Relaxed surfaces of Cs2ZrTe3 (P21/c)

Miller indices refer to the conventional cell with roughly a = 10.3 Å, b = 15.1 Å, c = 7.1 Å, beta = 110.0°. A slab's termination, or an adsorbate's site, needn't be the most stable one. Unless it was free, the lattice is the bulk crystal's, which may come from another functional.

A (100) slab (16 Cs, 24 Te and 8 Zr atoms), relaxed in r2SCAN:
48
Lattice="6.9969 0 0 0 14.9757 0 0 0 37.8689" pbc="T T F"
Cs 0.01 9.257 8.461
Cs 3.509 13.207 8.461
Te 3.505 9.874 10.029
Te 0.006 12.589 10.029
Te 0.004 8.893 11.946
Te 3.503 13.571 11.946
Zr 5.064 11.176 12.094
Zr 1.565 11.288 12.094
Cs 0.027 0.886 12.514
Cs 3.526 6.602 12.514
Te 3.573 2.769 13.866
Te 0.075 4.719 13.866
Te 3.449 10.177 14.16
Te 6.948 12.286 14.16
Cs 0.046 8.165 15.61
Cs 3.545 14.298 15.61
Zr 1.977 3.706 15.989
Zr 5.475 3.782 15.989
Te 0.052 1.396 16.201
Te 3.551 6.092 16.201
Te 3.551 2.35 17.973
Te 0.053 5.138 17.973
Cs 3.553 9.467 18.01
Cs 0.054 12.996 18.01
Cs 0.05 1.979 19.859
Cs 3.549 5.508 19.859
Te 0.052 9.838 19.895
Te 3.55 12.626 19.895
Te 3.551 8.883 21.668
Te 0.052 13.58 21.668
Zr 1.626 11.194 21.88
Zr 5.124 11.269 21.88
Cs 3.557 0.678 22.259
Cs 0.058 6.81 22.259
Te 0.154 2.69 23.709
Te 3.652 4.798 23.709
Te 0.03 10.257 24.003
Te 3.528 12.207 24.003
Cs 3.575 8.374 25.355
Cs 0.077 14.09 25.355
Zr 5.536 3.688 25.775
Zr 2.038 3.8 25.775
Te 3.599 1.405 25.923
Te 0.1 6.083 25.923
Te 0.098 2.386 27.84
Te 3.597 5.102 27.84
Cs 3.593 1.769 29.408
Cs 0.094 5.719 29.408

A (110) slab (16 Cs, 24 Te and 8 Zr atoms), relaxed in r2SCAN:
48
Lattice="6.9969 0 0 3.5246 17.9072 0 0 0 32.1692" pbc="T T F"
Cs 3.502 3.828 8.242
Cs 7.047 15.442 9.036
Te 7.046 11.879 9.356
Te 6.993 4.061 9.944
Cs 7.008 0.363 10.255
Cs 7.021 8.061 10.262
Te 3.546 14.365 10.34
Te 3.579 10.299 10.463
Te 3.501 5.914 11.076
Te 3.502 1.77 11.329
Zr 5.452 12.313 11.631
Zr 8.977 12.28 11.587
Zr 5.066 3.945 12.421
Zr 1.576 4.021 12.353
Te 7.03 14.578 12.538
Te 7.066 10.479 13.097
Te 7.005 1.908 13.512
Te 6.96 5.941 13.609
Cs 3.548 8.461 13.806
Cs 3.529 15.937 13.778
Te 3.531 12.319 14.028
Te 3.461 4.169 14.721
Cs 3.522 0.347 15.132
Cs 7.037 12.954 15.8
Cs 7.061 8.578 16.369
Cs 7.052 3.278 17.037
Te 3.64 17.364 17.448
Te 3.571 9.213 18.141
Cs 3.572 5.595 18.391
Cs 3.553 13.071 18.363
Te 7.138 15.591 18.561
Te 3.568 1.717 18.657
Te 7.032 11.054 19.072
Te 7.069 6.954 19.631
Zr 9.032 17.588 19.748
Zr 5.526 17.511 19.816
Zr 8.646 9.22 20.539
Zr 5.121 9.252 20.583
Te 7.071 1.856 20.841
Te 3.6 15.619 21.093
Te 3.522 11.234 21.706
Te 3.555 7.168 21.83
Cs 3.565 3.262 21.914
Cs 7.077 13.472 21.907
Te 7.105 17.472 22.225
Te 7.052 9.653 22.814
Cs 7.051 6.09 23.133
Cs 3.599 17.704 23.927

A (010) slab (8 Cs, 12 Te and 4 Zr atoms), relaxed in r2SCAN:
24
Lattice="6.9969 0 0 3.5246 9.8182 0 0 0 29.8928" pbc="T T F"
Te 6.994 2.877 8.867
Cs 6.962 6.447 8.901
Cs 3.472 9.128 9.218
Te 3.458 1.027 9.764
Te 3.447 5.176 10.18
Zr 5.034 3.002 11.097
Zr 1.547 2.961 11.244
Te 6.949 5.052 12.33
Te 6.949 0.97 12.522
Cs 6.984 8.94 12.989
Te 3.5 2.789 13.51
Cs 3.503 6.482 14.156
Cs 7.018 3.336 15.737
Te 7.022 7.029 16.383
Cs 3.537 0.879 16.904
Te 3.572 8.848 17.371
Te 3.572 4.766 17.562
Zr 8.974 6.857 18.649
Zr 5.487 6.816 18.795
Te 7.074 4.643 19.712
Te 7.063 8.791 20.128
Cs 7.05 0.69 20.674
Cs 3.559 3.371 20.992
Te 3.528 6.941 21.026

A (021) slab (24 Cs, 36 Te and 12 Zr atoms), relaxed in r2SCAN with the first 28 atoms held:
72
Lattice="10.4141 0 0 4.6659 19.9581 0 0 0 30.6931" pbc="T T F"
Cs 6.037 10.366 12.492
Te 14.175 17.403 12.604
Te 4.321 0.711 13.14
Cs 2.044 7.747 13.251
Zr 4.647 3.53 13.522
Te 5.487 6.405 13.76
Te 11.389 14.909 14.024
Cs 7.204 17.067 14
Cs 8.937 5.148 14.299
Cs 7.771 0.335 14.455
Te 10.223 10.614 14.636
Te 2.087 3.696 14.738
Zr 12.682 12.444 14.731
Te 4.828 13.671 14.742
Te 0.921 0.082 15.951
Zr 3.48 1.309 15.962
Te 3.661 10.058 15.955
Te 5.939 3.139 16.057
Cs 8.391 13.418 16.238
Cs 7.225 8.606 16.394
Cs 13.624 16.644 16.693
Te 9.439 18.802 16.669
Te 10.675 7.348 16.933
Zr 11.516 10.223 17.171
Cs 3.704 6.006 17.442
Te 11.842 13.042 17.553
Te 6.654 16.308 18.089
Cs 10.125 3.387 18.201
Te 8.085 10.075 7.64
Te 6.537 5.288 8.049
Cs 4.942 12.173 8.436
Zr 7.031 7.886 8.859
Cs 4.984 1.506 9.071
Cs 9.728 3.758 9.103
Cs 11.338 9.052 9.188
Te 13.252 19.741 9.214
Te 13.095 15.171 9.417
Te 6.916 18.19 9.617
Te 4.533 8.269 9.926
Zr 4.28 17.547 9.887
Cs 9.797 13.221 10.758
Te 3.203 4.428 10.952
Zr 5.739 5.62 11.009
Te 8.477 7.293 11.122
Cs 10.533 17.597 11.074
Te 6.253 14.26 11.318
Te 7.074 3.225 11.729
Te 13.006 11.754 11.891
Cs 0.852 1.063 12.01
Zr 3.642 14.511 12.129
Zr 6.772 19.2 18.564
Cs 4.897 12.69 18.683
Te 3.157 1.999 18.802
Te 9.088 10.528 18.964
Te 14.575 19.451 19.375
Te 7.686 6.461 19.571
Cs 10.295 16.115 19.619
Zr 10.423 8.133 19.684
Te 2.545 9.325 19.742
Cs 6.365 0.532 19.935
Te 11.63 5.484 20.767
Zr 6.134 16.164 20.806
Te 13.912 15.521 21.076
Te 7.733 18.54 21.276
Cs 4.824 4.701 21.505
Te 7.577 13.97 21.479
Cs 6.434 9.995 21.59
Cs 11.179 12.247 21.622
Zr 9.132 5.867 21.834
Cs 0.806 1.581 22.257
Te 9.626 8.465 22.644
Te 8.077 3.678 23.053
